Relaxed structures: BaCo2Ga9

One point defect at a time was put into BaCo2Ga9: Ga-on-Co antisite; Xe interstitial; N interstitial. The perfect cell has 24 atoms. Its lattice was held, and the atoms relaxed.

A neutral Ga-on-Co antisite in BaCo2Ga9 (P6/mmm), 24-atom cell, relaxed in r2SCAN:
{"group": "P-6m2", "cell": {"a": 7.834, "c": 7.9}, "sites": [["Ba", "1a", 0, 0, 0], ["Ba", "1b", 0, 0, 0.5], ["Co", "1d", "1/3", "2/3", 0.5], ["Co", "1e", "2/3", "1/3", 0], ["Co", "1f", "2/3", "1/3", 0.5], ["Ga", "1c", "1/3", "2/3", 0], ["Ga", "3j", 0.5045, 0.0091, 0], ["Ga", "3k", 0.501, 0.0019, 0.5], ["Ga", "6n", 0.2058, 0.4115, 0.2646], ["Ga", "6n", 0.4224, 0.2112, 0.2529]]}

A neutral Ga-on-Co antisite in BaCo2Ga9 (P6/mmm), 24-atom cell, relaxed in PBEsol:
{"group": "P-6m2", "cell": {"a": 7.814, "c": 7.818}, "sites": [["Ba", "1a", 0, 0, 0], ["Ba", "1b", 0, 0, 0.5], ["Co", "1d", "1/3", "2/3", 0.5], ["Co", "1e", "2/3", "1/3", 0], ["Co", "1f", "2/3", "1/3", 0.5], ["Ga", "1c", "1/3", "2/3", 0], ["Ga", "3j", 0.5043, 0.0085, 0], ["Ga", "3k", 0.5009, 0.0018, 0.5], ["Ga", "6n", 0.2043, 0.4086, 0.2646], ["Ga", "6n", 0.4204, 0.2102, 0.2527]]}

A neutral Xe interstitial in BaCo2Ga9 (P6/mmm), 24-atom cell, relaxed in r2SCAN:
25
Lattice="7.8335 0 0 -3.9168 6.784 0 0 0 7.8998" pbc="T T T"
Ga 5.732 3.298 0.016
Xe 3.387 4.699 1.584
Ga 4.945 1.296 1.711
Ga 0.348 2.944 1.84
Ga 2.456 1.406 1.9
Ga 0.851 5.524 1.912
Ga -1.589 5.472 1.957
Ga 6.261 2.542 3.248
Ba 7.724 0.149 3.937
Co -0.043 4.385 3.889
Co 3.986 2.168 3.97
Ga 1.908 3.158 4.029
Ga 0.051 6.678 4.022
Ga 5.25 4.412 4.061
Ga 2.486 1.217 5.763
Ga 5.343 1.42 5.801
Ga -0.24 2.925 5.774
Ga 1.499 5.227 5.825
Ga 3.778 3.845 5.96
Ga -1.455 5.343 6.008
Ga 1.775 3.074 7.503
Co 3.835 2.049 7.613
Ga 0.151 6.616 7.594
Ba -0.036 0.431 7.695
Co -0.114 4.369 7.842

A neutral Xe interstitial in BaCo2Ga9 (P6/mmm), 24-atom cell, relaxed in PBEsol:
25
Lattice="7.8144 0 0 -3.9072 6.7675 0 0 0 7.8176" pbc="T T T"
Ga 5.744 3.25 0.006
Xe 3.415 4.66 1.522
Ga 4.987 1.318 1.703
Ga 0.283 2.93 1.829
Ga 2.462 1.427 1.88
Ga -1.563 5.457 1.852
Ga 0.905 5.517 1.908
Ga 6.29 2.432 3.386
Co -0.066 4.394 3.847
Ba 7.762 0.085 3.897
Co 3.955 2.182 3.93
Ga 5.233 4.369 3.934
Ga 1.916 3.229 3.961
Ga -0.041 6.678 3.958
Ga 2.44 1.244 5.697
Ga 5.332 1.357 5.742
Ga -0.208 2.897 5.714
Ga 1.483 5.258 5.769
Ga 3.795 3.877 5.909
Ga -1.505 5.318 5.938
Ga 1.778 3.098 7.446
Co 3.82 2.052 7.526
Ga 0.07 6.607 7.546
Ba -0.027 0.446 7.642
Co -0.112 4.363 7.751

A neutral N interstitial in BaCo2Ga9 (P6/mmm), 24-atom cell, relaxed in r2SCAN:
{"group": "Amm2", "cell": {"a": 7.9, "b": 13.568, "c": 7.834}, "sites": [["Ba", "4c", 0.2481, 0, 0.0043], ["Co", "8f", 0.2477, 0.1662, 0.5041], ["Ga", "4c", 0.2421, 0, 0.4868], ["Ga", "4d", 0, 0.104, 0.6845], ["Ga", "4d", 0, 0.1114, 0.3188], ["Ga", "4d", 0, 0.2125, 0.0089], ["Ga", "4e", 0.5, 0.1055, 0.3209], ["Ga", "4e", 0.5, 0.1148, 0.6769], ["Ga", "4e", 0.5, 0.2151, 0.0072], ["Ga", "8f", 0.2493, 0.2433, 0.7617], ["N", "2b", 0.5, 0, 0.808]]}

A neutral N interstitial in BaCo2Ga9 (P6/mmm), 24-atom cell, relaxed in PBEsol:
{"group": "Amm2", "cell": {"a": 7.818, "b": 13.535, "c": 7.814}, "sites": [["Ba", "4c", 0.2531, 0, 0.9939], ["Co", "8f", 0.2525, 0.1662, 0.4963], ["Ga", "4c", 0.2558, 0, 0.5091], ["Ga", "4d", 0, 0.1052, 0.6814], ["Ga", "4d", 0, 0.1149, 0.3218], ["Ga", "4d", 0, 0.2134, 0.9947], ["Ga", "4e", 0.5, 0.1037, 0.3133], ["Ga", "4e", 0.5, 0.1096, 0.682], ["Ga", "4e", 0.5, 0.2113, 0.9925], ["Ga", "8f", 0.251, 0.2448, 0.2404], ["N", "2a", 0, 0, 0.1882]]}
